Relaxed point defects in K2SmP2S7 (C2)

Each is one defect in a periodic cell, named by the atoms that it adds and removes. Nearby atoms may have rearranged, and its site needn't be the most stable one. Unless it was free, the lattice is the bulk crystal's, which may come from another functional.

One Sm vacancy (K8P8S28Sm3, charge -3), loosely relaxed in r2SCAN+rVV10:
47
Lattice="-0.3767 6.6941 -8.4775 0.3767 6.6941 8.4775 11.1004 3.3471 1.8567" pbc="T T T"
K 0.665 7.156 -6.509
P 4.178 6.847 -5.695
S 3.327 8.358 -4.708
K 6.248 9.834 -4.368
K 4.19 6.205 -2.274
S 7.361 5.118 -1.719
S 4.732 10.111 -1.569
S 7.572 11.865 -1.57
S 7.677 8.592 -1.285
P 0.55 3.347 -1.003
S 1.522 5.093 -1.021
P 0.707 10.079 -0.896
S 1.687 1.727 -0.82
S 1.863 8.434 -0.754
P 6.611 10.241 -0.823
S 10.24 6.526 -0.605
S 1.83 11.726 -0.553
S 10.569 13.455 -0.598
K 10.297 10.123 -0.332
Sm 7.569 6.449 0.779
S 4.715 7.266 0.762
S 4.857 13.935 0.798
Sm 7.591 13.306 0.937
Sm 3.562 9.939 1.027
S 6.349 3.937 1.128
S 6.405 10.572 1.194
K 0.842 6.597 1.732
S 9.159 8.36 2.246
S 0.243 3.573 2.544
S 0.72 9.888 2.46
S 9.42 11.698 2.49
S 9.292 5.043 2.551
S 9.388 14.996 2.61
P 10.359 6.77 2.697
P 4.527 6.897 2.814
P 10.554 13.351 2.782
S 3.327 11.918 3.024
S 3.282 5.449 3.341
S 6.421 6.536 3.478
S 3.897 8.703 3.533
S 6.43 13.162 3.533
K 7.058 9.745 4.225
K 4.556 6.668 6.234
S 5.131 9.793 6.751
S 8.188 8.599 7.358
P 6.873 10.164 7.633
K 10.779 10.051 8.368

One Sm vacancy (K8P8S28Sm3, charge -2, atomic moments summing to 0.7 μB), loosely relaxed in r2SCAN+rVV10:
47
Lattice="-0.3767 6.6941 -8.4775 0.3767 6.6941 8.4775 11.1004 3.3471 1.8567" pbc="T T T"
K 0.689 7.114 -6.52
P 4.191 6.851 -5.699
S 3.331 8.381 -4.753
K 6.307 9.811 -4.338
K 4.164 6.326 -2.285
S 7.316 5.087 -1.71
S 4.727 10.088 -1.558
S 7.565 11.837 -1.567
S 7.664 8.564 -1.283
P 0.524 3.378 -1.013
S 1.507 5.113 -1.03
P 0.693 10.09 -0.905
S 1.783 1.824 -0.848
S 1.858 8.449 -0.761
P 6.604 10.219 -0.807
S 10.25 6.507 -0.63
S 1.827 11.742 -0.581
S 10.541 13.46 -0.596
K 10.276 10.163 -0.368
Sm 7.538 6.47 0.786
S 4.704 7.278 0.763
S 4.856 13.883 0.781
Sm 7.596 13.27 0.947
Sm 3.557 9.965 1.04
S 6.304 3.938 1.165
S 6.412 10.542 1.21
K 0.861 6.601 1.765
S 9.169 8.347 2.246
S 0.737 9.915 2.449
S 0.263 3.537 2.524
S 9.306 5.02 2.506
S 9.436 11.692 2.504
S 9.378 14.994 2.606
P 10.356 6.752 2.697
P 4.532 6.897 2.807
P 10.555 13.358 2.782
S 3.364 11.911 3.069
S 3.339 5.406 3.331
S 6.439 6.576 3.459
S 6.442 13.185 3.537
S 3.855 8.672 3.551
K 7.053 9.768 4.235
K 4.631 6.622 6.215
S 5.066 9.852 6.802
S 8.122 8.58 7.371
P 6.849 10.152 7.688
K 10.782 10.016 8.343

One P vacancy (K8P7S28Sm4, charge +1), relaxed in r2SCAN+rVV10:
47
Lattice="-0.3767 6.6941 -8.4775 0.3767 6.6941 8.4775 11.1004 3.3471 1.8567" pbc="T T T"
K 0.228 6.882 -6.24
P 4.208 6.927 -5.807
S 3.334 8.549 -4.959
K 6.523 9.849 -4.252
K 4.23 6.476 -2.356
S 7.36 11.947 -1.66
S 7.483 5.197 -1.626
S 4.641 10.029 -1.499
S 7.72 8.699 -1.209
S 0.626 10.16 -1.044
P 0.665 3.319 -0.898
P 6.6 3.563 -0.8
P 6.546 10.301 -0.804
S 1.8 8.524 -0.72
S 1.775 1.626 -0.62
S 1.843 4.958 -0.642
S 10.543 6.675 -0.621
S 10.336 13.133 -0.591
K 10.485 9.954 -0.138
S 4.758 7.287 0.696
S 4.854 14.053 0.681
Sm 7.64 6.622 0.843
Sm 7.638 13.286 0.845
Sm 3.516 3.261 1.025
Sm 3.579 9.874 1.11
S 6.35 3.983 1.198
S 6.372 10.654 1.218
K 0.725 6.737 1.988
S 0.775 10.23 2.279
S 9.342 8.382 2.448
S 9.393 15.119 2.352
S 0.623 3.419 2.471
S 9.338 5.087 2.551
S 9.416 11.823 2.589
P 4.551 6.873 2.708
P 10.505 13.487 2.702
P 10.489 6.737 2.763
S 3.331 12.047 2.954
S 3.342 5.299 3.088
S 6.419 6.595 3.44
S 3.705 8.53 3.546
S 6.427 13.29 3.461
K 7.007 9.806 4.253
K 4.684 6.64 6.158
S 5.122 9.975 6.897
S 8.175 8.659 7.316
K 10.784 10.149 8.201

One P vacancy (K8P7S28Sm4, charge +3), loosely relaxed in r2SCAN+rVV10:
47
Lattice="-0.3767 6.6941 -8.4775 0.3767 6.6941 8.4775 11.1004 3.3471 1.8567" pbc="T T T"
K 0.271 6.918 -6.173
P 4.097 6.857 -5.786
S 3.194 8.464 -4.954
K 6.49 9.888 -4.227
K 4.2 6.352 -2.349
S 0.875 10.334 -1.784
S 7.534 5.153 -1.594
S 7.551 11.936 -1.57
S 4.771 10.106 -1.527
S 10.726 13.192 -1.323
S 7.792 8.654 -1.219
S 1.805 8.824 -0.862
P 0.688 3.374 -0.78
P 6.678 10.273 -0.79
S 1.769 1.676 -0.509
S 1.856 5.009 -0.482
S 10.564 6.762 -0.5
K 10.552 9.974 -0.183
S 4.723 7.241 0.671
S 4.706 13.939 0.683
Sm 7.616 6.613 0.876
Sm 7.423 13.363 0.863
Sm 3.596 3.263 1.052
Sm 3.783 9.905 1.087
S 6.417 3.898 1.227
S 6.474 10.605 1.241
K 0.699 6.735 2.093
S 9.461 15.062 2.256
S 9.371 11.79 2.414
S 0.612 3.475 2.537
S 9.292 8.401 2.493
S 9.32 5.079 2.612
S 0.379 10.115 2.64
P 4.517 6.854 2.696
P 10.407 6.758 2.843
S 3.297 11.917 3.003
S 3.345 5.266 3.12
P 10.161 13.438 3.1
S 6.384 6.604 3.441
S 3.638 8.521 3.484
S 6.341 13.301 3.476
K 6.966 9.755 4.292
K 4.623 6.665 6.115
S 5.164 9.924 6.933
S 8.228 8.603 7.323
P 7.026 10.211 7.698
K 10.801 10.317 8.115

One P vacancy (K8P7S28Sm4, charge -1), relaxed in r2SCAN+rVV10:
47
Lattice="-0.3767 6.6941 -8.4775 0.3767 6.6941 8.4775 11.1004 3.3471 1.8567" pbc="T T T"
K 0.203 6.548 -6.486
P 4.053 6.873 -5.81
S 3.199 8.51 -4.972
K 6.51 9.885 -4.327
K 4.075 6.54 -2.351
S 5.047 9.743 -1.676
S 7.37 5.231 -1.639
S 7.594 11.932 -1.599
S 2.135 9.298 -1.488
S 2.102 11.354 -1.102
S 8.168 8.732 -0.996
P 0.613 3.265 -0.854
P 6.541 3.572 -0.808
P 6.808 10.229 -0.814
S 1.788 1.626 -0.612
S 1.745 4.953 -0.602
S 10.48 6.516 -0.556
K 10.637 10.33 0.07
S 10.212 13.359 0.319
S 4.757 7.262 0.614
Sm 3.514 9.929 0.744
S 4.73 14.039 0.683
Sm 7.64 6.605 0.85
Sm 3.469 3.245 1.042
Sm 7.497 13.259 0.968
S 6.272 3.997 1.189
S 6.312 10.629 1.154
S 0.739 9.885 1.771
K 0.556 6.712 2.196
P 10.237 13.328 2.378
S 0.607 3.251 2.511
S 9.339 8.31 2.549
S 9.288 5.007 2.578
P 4.483 6.926 2.627
S 9.137 11.651 2.746
P 10.447 6.647 2.82
S 9.152 15.012 2.768
S 3.234 11.962 2.924
S 3.301 5.321 3.025
S 6.351 6.66 3.406
S 3.612 8.568 3.406
S 6.247 13.253 3.519
K 6.795 9.877 4.191
K 4.751 6.404 6.136
S 5.06 9.952 6.897
S 8.129 8.677 7.349
K 10.873 9.804 8.558

One P vacancy (K8P7S28Sm4, charge -3), loosely relaxed in r2SCAN+rVV10:
47
Lattice="-0.3767 6.6941 -8.4775 0.3767 6.6941 8.4775 11.1004 3.3471 1.8567" pbc="T T T"
K 0.343 6.537 -6.655
P 4.082 6.94 -5.729
S 3.297 8.653 -4.955
S 5.926 6.595 -4.944
K 6.537 9.89 -4.356
K 4.103 6.522 -2.273
S 4.89 9.803 -1.828
S 7.406 5.194 -1.67
S 7.495 11.895 -1.636
S 7.964 8.721 -0.999
P 0.631 3.267 -0.871
P 6.598 10.235 -0.845
S 1.754 1.609 -0.663
S 1.695 4.966 -0.668
S 2.135 11.967 -0.663
S 1.987 8.002 -0.643
S 10.42 6.515 -0.537
K 10.551 10.221 -0.012
S 10.362 13.319 0.31
S 5.086 7.331 0.623
Sm 3.157 9.949 0.554
S 4.777 14.104 0.757
Sm 7.714 6.545 0.878
Sm 7.515 13.235 0.913
Sm 3.448 3.253 0.984
S 6.1 10.72 1.083
S 6.304 3.974 1.157
K 0.713 6.835 1.897
S 0.565 10.034 1.931
P 10.229 13.354 2.355
S 0.68 3.27 2.488
S 9.353 4.978 2.65
P 4.61 6.968 2.57
S 9.353 8.302 2.585
S 9.097 15.045 2.6
S 9.105 11.67 2.7
P 10.487 6.645 2.815
S 3.342 5.39 2.862
S 3.273 12.064 3.13
S 3.717 8.591 3.363
S 6.407 6.589 3.48
K 6.711 9.914 4.088
K 4.663 6.489 6.152
S 5.099 9.918 6.87
S 8.17 8.65 7.321
P 6.958 10.241 7.644
K 10.998 9.761 8.483

One P vacancy (K8P7S28Sm4, charge -5), loosely relaxed in r2SCAN+rVV10:
47
Lattice="-0.3767 6.6941 -8.4775 0.3767 6.6941 8.4775 11.1004 3.3471 1.8567" pbc="T T T"
K -0.059 5.987 -6.708
P 4.188 6.997 -5.703
S 3.461 8.748 -4.92
K 6.544 9.789 -4.348
K 4.014 6.592 -2.264
S 7.339 5.321 -1.702
S 4.732 9.71 -1.719
S 7.275 11.842 -1.735
S 7.844 8.728 -0.97
P 6.517 3.63 -0.925
P 0.619 3.307 -0.832
P 6.445 10.24 -0.813
S 1.73 1.638 -0.636
S 1.727 4.988 -0.614
S 1.609 8.289 -0.633
S 10.411 6.606 -0.492
S 2.224 11.969 -0.536
S 10.295 13.178 -0.502
K 10.528 10.044 -0.242
S 4.942 7.401 0.732
S 4.908 14.177 0.792
Sm 7.686 6.552 0.873
Sm 7.774 13.33 0.865
Sm 3.468 3.248 1.016
Sm 3.066 10.054 1.019
S 6.251 4.068 1.065
S 6.064 10.765 1.131
P 11.029 12.984 1.518
K 0.616 6.87 2.013
S 8.829 15.329 2.108
S 9.45 11.643 2.246
S 0.694 3.341 2.508
S 9.417 4.973 2.636
S 9.351 8.327 2.579
P 4.676 6.931 2.709
S 1.031 9.832 2.703
S 3.315 5.416 2.937
P 10.484 6.669 2.852
S 3.221 12.218 3.125
S 6.499 6.365 3.445
S 6.356 13.23 3.607
S 4.014 8.53 3.686
K 6.966 9.977 4.059
K 4.737 6.519 6.242
S 5.016 10.035 6.822
S 8.07 8.754 7.079
K 11.087 9.623 8.38

One P vacancy (K8P7S28Sm4, charge -2, atomic moments summing to 0.6 μB), loosely relaxed in r2SCAN+rVV10:
47
Lattice="-0.3767 6.6941 -8.4775 0.3767 6.6941 8.4775 11.1004 3.3471 1.8567" pbc="T T T"
K 0.3 6.554 -6.637
P 4.081 6.908 -5.761
S 3.281 8.6 -4.962
K 6.537 9.878 -4.324
K 4.102 6.525 -2.33
S 4.869 9.833 -1.772
S 7.422 5.19 -1.648
S 7.509 11.888 -1.622
S 7.944 8.697 -1.042
P 0.643 3.294 -0.878
S 1.943 8.209 -0.771
P 6.613 10.23 -0.837
S 1.788 1.644 -0.671
S 1.765 4.965 -0.655
S 2.072 11.843 -0.704
S 10.459 6.572 -0.555
K 10.514 10.188 -0.027
S 10.4 13.328 0.336
S 4.955 7.293 0.617
Sm 3.275 9.984 0.682
S 4.762 14.061 0.724
Sm 7.677 6.568 0.865
Sm 7.537 13.237 0.917
Sm 3.481 3.246 1.007
S 6.166 10.68 1.117
S 6.315 3.964 1.176
K 0.714 6.838 1.885
S 0.597 10.03 1.948
P 10.245 13.359 2.385
S 0.668 3.283 2.481
S 9.347 5.005 2.604
P 4.569 6.948 2.594
S 9.356 8.317 2.553
S 9.106 15.044 2.615
S 9.124 11.673 2.704
P 10.488 6.663 2.803
S 3.326 5.365 2.922
S 3.258 12.026 3.07
S 3.683 8.578 3.386
S 6.395 6.617 3.456
S 6.296 13.268 3.513
K 6.766 9.894 4.135
K 4.644 6.464 6.129
S 5.11 9.922 6.884
S 8.175 8.642 7.325
P 6.968 10.233 7.659
K 10.944 9.817 8.477

One P vacancy (K8P7S28Sm4, charge -4, atomic moments summing to 0.6 μB), relaxed in r2SCAN+rVV10:
47
Lattice="-0.3767 6.6941 -8.4775 0.3767 6.6941 8.4775 11.1004 3.3471 1.8567" pbc="T T T"
K 0.081 6.303 -6.717
P 4.188 6.934 -5.711
S 3.407 8.654 -4.92
K 6.525 9.838 -4.342
K 4.057 6.575 -2.265
S 7.328 5.306 -1.682
S 4.763 9.781 -1.714
S 7.373 11.848 -1.702
S 7.857 8.705 -1.005
P 0.632 3.314 -0.873
P 6.535 3.612 -0.886
P 6.515 10.251 -0.811
S 1.739 1.643 -0.67
S 1.743 4.986 -0.629
S 10.451 6.616 -0.559
S 2.186 11.955 -0.584
S 1.641 8.264 -0.527
K 10.518 10.113 -0.274
S 10.367 13.254 -0.302
S 4.906 7.381 0.692
S 4.913 14.126 0.796
Sm 7.653 6.576 0.869
Sm 3.231 10.116 0.857
Sm 3.471 3.212 1.011
Sm 7.845 13.393 0.956
S 6.24 4.057 1.101
S 6.146 10.748 1.143
P 11.088 12.865 1.819
K 0.636 6.764 2.067
S 0.733 9.908 2.127
S 9.463 11.59 2.332
S 8.922 15.292 2.309
S 0.664 3.286 2.469
S 9.349 8.331 2.547
S 9.37 4.991 2.576
P 4.579 6.946 2.665
P 10.467 6.667 2.797
S 3.32 5.359 2.934
S 3.231 12.138 3.103
S 6.42 6.537 3.459
S 3.769 8.539 3.57
S 6.343 13.191 3.626
K 6.879 9.893 4.099
K 4.738 6.503 6.238
S 5.044 9.978 6.839
S 8.119 8.75 7.16
K 11.011 9.674 8.465

One S vacancy (K8P8S27Sm4, charge +2), loosely relaxed in r2SCAN+rVV10:
47
Lattice="-0.3767 6.6941 -8.4775 0.3767 6.6941 8.4775 11.1004 3.3471 1.8567" pbc="T T T"
K 0.345 6.695 -6.46
P 4.177 6.922 -5.806
S 3.31 8.543 -4.953
K 6.538 9.832 -4.305
K 4.09 6.285 -2.384
S 7.38 11.946 -1.722
S 7.336 5.255 -1.629
S 7.63 8.63 -1.203
P 0.747 10.03 -1.001
P 0.569 3.333 -0.888
P 6.527 3.576 -0.819
S 1.916 8.38 -0.796
S 1.723 1.684 -0.671
S 10.617 13.432 -0.705
S 1.719 4.976 -0.592
S 10.402 6.669 -0.586
P 7.021 10.378 -0.618
S 1.961 11.617 -0.598
K 10.639 10.01 -0.274
S 4.803 7.375 0.722
S 4.79 14.022 0.67
Sm 7.61 6.47 0.94
Sm 7.627 13.529 0.892
Sm 3.423 3.25 1.019
S 6.193 10.759 1.124
S 6.277 3.915 1.195
Sm 3.24 9.796 1.232
K 0.486 6.604 2.061
S 9.335 11.706 2.283
S 0.597 9.85 2.413
S 0.567 3.3 2.485
S 9.248 8.29 2.483
S 9.436 15.01 2.481
S 9.308 4.971 2.582
P 10.531 13.31 2.636
P 4.506 6.885 2.718
P 10.423 6.654 2.787
S 3.228 5.347 3
S 3.386 11.992 3.053
S 6.423 13.331 3.434
S 6.34 6.522 3.516
S 3.704 8.537 3.616
K 6.955 9.804 4.23
K 4.365 6.695 6.135
S 5.06 9.92 6.894
S 8.187 8.733 7.274
K 10.896 10.051 8.27

One S vacancy (K8P8S27Sm4, charge -2), loosely relaxed in r2SCAN+rVV10:
47
Lattice="-0.3767 6.6941 -8.4775 0.3767 6.6941 8.4775 11.1004 3.3471 1.8567" pbc="T T T"
K 0.424 6.585 -6.417
P 4.037 6.867 -5.846
S 2.88 8.548 -5.19
S 5.985 6.853 -5.059
K 6.594 9.995 -4.3
K 4.172 6.568 -2.406
S 4.745 9.943 -1.668
S 7.582 5.205 -1.634
S 7.474 11.872 -1.641
S 7.793 8.626 -1.193
P 0.647 10.028 -0.983
P 6.587 10.221 -0.859
S 1.766 8.363 -0.721
S 1.809 11.657 -0.672
S 10.52 13.371 -0.698
P 0.57 3.367 -0.62
S 1.735 1.709 -0.454
S 1.796 4.982 -0.432
S 10.477 6.695 -0.389
K 10.422 10.012 -0.093
S 4.812 7.199 0.646
S 4.78 13.937 0.566
Sm 7.516 13.362 0.857
Sm 3.686 3.241 0.983
Sm 7.667 6.581 0.962
S 6.456 3.852 1.124
Sm 3.506 9.886 1.057
S 6.306 10.637 1.137
K 0.722 6.752 2.061
S 0.564 10.02 2.393
S 9.291 11.736 2.448
S 9.317 15.05 2.404
S 9.23 8.391 2.527
S 9.348 5.029 2.654
P 4.455 6.778 2.673
P 10.443 13.384 2.672
S 3.307 5.018 3.031
P 10.423 6.761 3.082
S 3.488 11.666 3.103
S 3.526 8.514 3.427
S 6.365 6.582 3.478
K 6.806 9.886 4.101
K 4.502 6.494 6.077
S 5.175 10.058 6.765
S 8.204 8.633 7.176
P 7.037 10.25 7.565
K 10.797 10.124 8.396

One S vacancy (K8P8S27Sm4, charge +1, atomic moments summing to 0.6 μB), loosely relaxed in r2SCAN+rVV10:
47
Lattice="-0.3767 6.6941 -8.4775 0.3767 6.6941 8.4775 11.1004 3.3471 1.8567" pbc="T T T"
K 0.299 6.692 -6.485
P 4.163 6.934 -5.757
S 3.34 8.59 -4.922
K 6.608 9.844 -4.272
K 4.132 6.302 -2.358
S 7.236 11.936 -1.664
S 7.377 5.188 -1.636
S 7.658 8.636 -1.185
P 0.771 10.03 -0.991
P 0.591 3.335 -0.916
P 6.547 3.536 -0.798
S 1.739 1.681 -0.693
S 1.952 8.397 -0.74
P 6.575 10.271 -0.729
S 10.664 13.395 -0.711
S 1.737 4.98 -0.622
S 10.436 6.671 -0.615
S 1.979 11.637 -0.629
K 10.499 10.035 -0.232
S 4.797 7.366 0.693
S 4.761 14.013 0.713
Sm 7.607 6.531 0.876
Sm 7.584 13.358 0.88
Sm 3.432 3.239 1.019
S 6.272 3.945 1.198
Sm 3.366 9.891 1.213
S 6.195 10.707 1.23
K 0.564 6.648 2.018
S 0.63 9.937 2.412
S 9.371 11.71 2.371
S 9.404 14.998 2.421
S 0.585 3.298 2.454
S 9.31 4.993 2.533
S 9.273 8.303 2.474
P 10.548 13.343 2.647
P 4.518 6.898 2.691
P 10.437 6.663 2.756
S 3.257 5.345 2.99
S 3.318 12.047 3.111
S 6.36 6.553 3.468
S 6.409 13.322 3.47
S 3.693 8.535 3.587
K 6.973 9.813 4.232
K 4.499 6.682 6.135
S 5.075 9.896 6.903
S 8.174 8.665 7.325
K 10.879 10.03 8.271

One S vacancy (K8P8S27Sm4, charge -1, atomic moments summing to 0.5 μB), loosely relaxed in r2SCAN+rVV10:
47
Lattice="-0.3767 6.6941 -8.4775 0.3767 6.6941 8.4775 11.1004 3.3471 1.8567" pbc="T T T"
K 0.341 6.609 -6.41
P 4.068 6.884 -5.878
S 2.959 8.483 -5.177
S 5.957 6.816 -5.069
K 6.63 9.964 -4.281
K 4.163 6.533 -2.389
S 7.544 5.21 -1.642
S 4.74 9.915 -1.648
S 7.435 11.881 -1.645
S 7.806 8.642 -1.184
P 0.642 10.023 -0.976
P 6.583 10.219 -0.844
S 1.766 8.358 -0.723
S 1.803 11.654 -0.665
S 10.51 13.365 -0.689
P 0.566 3.361 -0.617
S 1.735 1.705 -0.43
S 1.789 4.982 -0.424
S 10.491 6.685 -0.399
K 10.44 10.001 -0.097
S 4.821 7.222 0.647
S 4.786 13.944 0.577
Sm 7.568 13.338 0.833
Sm 7.704 6.58 0.937
Sm 3.668 3.266 0.951
Sm 3.493 9.887 1.006
S 6.435 3.87 1.135
S 6.295 10.644 1.15
K 0.663 6.752 2.064
S 0.584 10.019 2.403
S 9.319 15.039 2.417
S 9.232 8.386 2.522
S 9.297 11.739 2.462
S 9.332 5.032 2.647
P 4.472 6.806 2.648
P 10.455 13.383 2.687
S 3.319 5.124 3.011
S 3.447 11.821 3.033
P 10.419 6.757 3.083
S 3.53 8.461 3.43
S 6.34 6.584 3.467
K 6.869 9.863 4.124
K 4.501 6.453 6.085
S 5.168 10.018 6.782
S 8.213 8.644 7.2
P 7.031 10.249 7.583
K 10.814 10.12 8.386

One interstitial K atom (K9P8S28Sm4, charge +1), loosely relaxed in r2SCAN+rVV10:
49
Lattice="-0.3767 6.6941 -8.4775 0.3767 6.6941 8.4775 11.1004 3.3471 1.8567" pbc="T T T"
K 0.3 6.672 -6.498
P 4.121 6.888 -5.79
S 3.268 8.534 -4.973
K 6.477 9.765 -4.263
K 4.171 6.507 -2.334
S 7.422 5.207 -1.615
S 4.655 9.859 -1.581
S 7.296 11.847 -1.552
S 7.764 8.644 -1.176
P 0.757 3.339 -1.09
P 0.589 10.013 -0.894
S 1.865 1.679 -0.795
S 10.583 6.682 -0.751
P 6.484 10.157 -0.775
P 6.561 3.599 -0.736
S 1.871 4.985 -0.724
S 1.738 8.366 -0.708
S 1.738 11.659 -0.637
S 10.409 13.331 -0.583
K 10.479 10.035 -0.235
S 4.762 7.309 0.693
S 4.785 13.981 0.691
Sm 7.595 6.626 0.845
Sm 7.593 13.242 0.949
Sm 3.502 3.229 0.997
Sm 3.421 9.925 1.027
S 6.258 4.049 1.243
S 6.252 10.58 1.216
K 0.756 6.727 1.948
S 0.743 3.301 2.277
S 9.388 5.049 2.435
S 9.42 8.334 2.361
S 0.628 9.99 2.46
S 9.301 15.002 2.535
P 10.592 6.678 2.552
S 9.313 11.689 2.586
P 4.51 6.908 2.691
P 10.447 13.355 2.791
S 3.355 5.285 3.053
S 3.3 11.988 3.051
S 6.388 6.657 3.455
S 3.631 8.528 3.526
S 6.348 13.293 3.494
K 6.688 10.085 4.194
K 9.002 7.068 5.199
K 4.483 6.403 6.122
S 5.144 9.875 6.907
S 8.241 8.743 7.585
K 10.92 10.089 8.295

One interstitial Sm atom (K8P8S28Sm5, charge +3), loosely relaxed in r2SCAN+rVV10:
49
Lattice="-0.3767 6.6941 -8.4775 0.3767 6.6941 8.4775 11.1004 3.3471 1.8567" pbc="T T T"
K 0.51 6.721 -6.372
P 4.231 6.856 -5.892
S 3.26 8.47 -5.097
K 6.577 9.783 -4.258
K 4.266 6.491 -2.47
S 7.16 5.285 -1.675
S 7.596 11.848 -1.658
S 4.827 9.979 -1.637
S 7.844 8.591 -1.171
S 1.715 4.852 -1.064
P 0.565 3.146 -0.96
S 1.908 8.27 -0.966
P 0.731 9.954 -0.944
P 6.518 3.537 -0.836
P 6.685 10.225 -0.842
K 10.474 10.176 -0.764
S 1.788 1.587 -0.642
S 10.302 6.317 -0.551
S 1.872 11.568 -0.569
S 10.495 13.441 -0.556
S 4.905 7.376 0.585
S 4.856 13.944 0.587
Sm 7.618 6.537 0.836
Sm 7.694 13.256 0.818
Sm 3.542 3.199 0.949
Sm 3.676 9.936 0.949
Sm 0.857 6.44 1.001
S 6.335 3.932 1.173
S 6.445 10.663 1.159
S 0.759 3.724 2.341
S 1.016 9.238 2.3
S 9.428 8.382 2.433
S 9.556 11.43 2.444
P 4.57 6.981 2.569
S 3.066 5.553 2.655
P 10.496 6.69 2.766
P 10.692 13.08 2.784
S 9.343 5.073 2.864
S 3.485 11.911 3.019
S 9.546 14.694 2.977
S 6.325 6.404 3.404
S 6.481 13.376 3.372
S 3.876 8.618 3.505
K 6.778 9.75 4.149
K 10.137 10.773 5.769
K 4.527 6.43 6.069
S 5.075 9.825 6.857
S 8.247 8.736 7.317
K 10.75 9.827 8.997

One interstitial Sm atom (K8P8S28Sm5, charge +2, atomic moments summing to 0.5 μB), loosely relaxed in r2SCAN+rVV10:
49
Lattice="-0.3767 6.6941 -8.4775 0.3767 6.6941 8.4775 11.1004 3.3471 1.8567" pbc="T T T"
K 0.46 6.748 -6.339
P 4.229 6.863 -5.888
S 3.272 8.48 -5.09
K 6.579 9.784 -4.276
K 4.219 6.481 -2.441
S 7.151 5.266 -1.692
S 7.603 11.846 -1.651
S 4.817 9.992 -1.65
S 7.82 8.587 -1.191
P 0.614 3.118 -1.048
P 0.734 9.977 -0.965
S 1.802 4.887 -0.942
S 1.891 8.259 -0.941
P 6.511 3.526 -0.841
P 6.674 10.227 -0.85
S 1.786 1.518 -0.614
S 10.25 6.297 -0.577
K 10.463 10.119 -0.648
S 1.861 11.608 -0.56
S 10.47 13.446 -0.564
S 4.905 7.374 0.605
S 4.884 13.953 0.595
Sm 7.627 6.527 0.832
Sm 7.708 13.25 0.84
Sm 3.497 3.205 0.923
Sm 3.648 9.933 0.939
Sm 0.96 6.451 1.034
S 6.306 3.937 1.163
S 6.43 10.659 1.151
S 0.747 3.646 2.328
S 1.004 9.333 2.312
S 9.456 8.371 2.368
S 9.549 11.463 2.464
P 4.577 6.971 2.589
S 3.095 5.531 2.727
P 10.536 6.683 2.687
S 9.343 5.079 2.808
P 10.691 13.112 2.767
S 9.529 14.728 2.939
S 3.456 11.93 2.993
S 6.341 6.409 3.42
S 6.469 13.355 3.394
S 3.886 8.626 3.502
K 6.817 9.734 4.136
K 10.153 10.771 5.73
K 4.494 6.448 6.084
S 5.081 9.791 6.839
S 8.261 8.736 7.34
K 10.752 9.843 8.98

One interstitial P atom (K8P9S28Sm4, charge +1), loosely relaxed in r2SCAN+rVV10:
49
Lattice="-0.3767 6.6941 -8.4775 0.3767 6.6941 8.4775 11.1004 3.3471 1.8567" pbc="T T T"
K 0.217 6.573 -6.5
P 4.141 6.886 -5.802
S 3.341 8.532 -4.936
K 6.577 9.766 -4.259
K 4.18 6.458 -2.356
S 7.409 11.908 -1.667
S 7.458 5.227 -1.604
S 4.746 9.93 -1.642
S 7.836 8.689 -1.124
P 0.714 10.023 -1.025
S 1.774 11.707 -0.858
P 6.582 3.576 -0.809
S 1.827 8.373 -0.818
P 6.579 10.256 -0.828
P 0.628 3.37 -0.687
S 10.423 13.275 -0.75
S 1.747 1.704 -0.475
S 1.777 5.009 -0.402
S 10.496 6.726 -0.409
K 10.545 9.958 -0.194
S 4.823 7.334 0.623
S 4.727 13.998 0.664
Sm 7.491 13.334 0.798
Sm 7.648 6.637 0.899
Sm 3.498 9.969 0.924
Sm 3.586 3.282 1.061
S 6.382 3.959 1.207
S 6.283 10.671 1.166
K 0.715 6.889 2.081
S 0.558 10.055 2.278
S 9.332 11.726 2.284
S 9.297 15.041 2.276
P 4.558 6.951 2.624
P 10.434 13.395 2.558
S 0.773 3.106 2.692
S 9.269 5.028 2.681
S 9.353 8.393 2.774
P 10.37 6.688 2.922
S 3.429 5.326 3.047
S 3.294 11.996 2.997
S 6.402 6.734 3.442
S 3.612 8.569 3.409
S 6.38 13.256 3.431
K 6.85 9.934 4.211
P 0.754 4.381 4.317
K 4.603 6.514 6.078
S 5.085 10.009 6.917
S 8.115 8.663 7.247
K 10.753 10.212 8.222

One interstitial P atom (K8P9S28Sm4, charge +3), loosely relaxed in r2SCAN+rVV10:
49
Lattice="-0.3767 6.6941 -8.4775 0.3767 6.6941 8.4775 11.1004 3.3471 1.8567" pbc="T T T"
K 0.296 6.579 -6.297
P 4.246 6.76 -5.866
S 3.377 8.447 -5.094
K 6.646 9.579 -4.25
K 4.249 6.568 -2.467
S 7.389 5.261 -1.704
S 4.769 9.868 -1.67
S 7.518 11.78 -1.729
S 7.817 8.545 -1.218
P 0.7 10.022 -1.003
P 6.621 10.163 -0.884
S 1.807 8.351 -0.788
P 0.623 3.246 -0.706
S 1.86 11.666 -0.702
S 10.543 13.412 -0.699
S 10.67 6.684 -0.508
S 1.749 1.634 -0.393
S 1.918 4.948 -0.314
K 10.417 10.151 -0.303
S 4.764 7.252 0.578
S 4.87 13.802 0.584
Sm 7.722 13.224 0.743
Sm 7.555 6.563 0.797
Sm 3.864 2.987 0.914
Sm 3.49 9.94 0.9
S 6.551 3.84 1.097
S 6.362 10.578 1.106
P 1.423 5.607 1.721
S 9.186 8.471 2.333
S 0.684 10.083 2.367
S 9.416 11.716 2.44
S 9.343 15.012 2.414
S 0.476 3.856 2.565
P 4.496 6.922 2.551
P 10.535 13.389 2.663
S 3.242 5.14 2.795
P 10.27 6.888 2.805
S 9.312 5.165 2.855
S 3.41 11.892 3.021
S 6.237 6.405 3.397
S 3.506 8.396 3.424
S 6.479 13.185 3.358
K 6.666 9.82 4.069
K 10.377 10.885 5.274
K 4.639 6.353 6.113
S 5.179 9.879 6.802
S 8.319 8.684 7.099
P 7.067 10.199 7.534
K 10.861 9.984 8.583
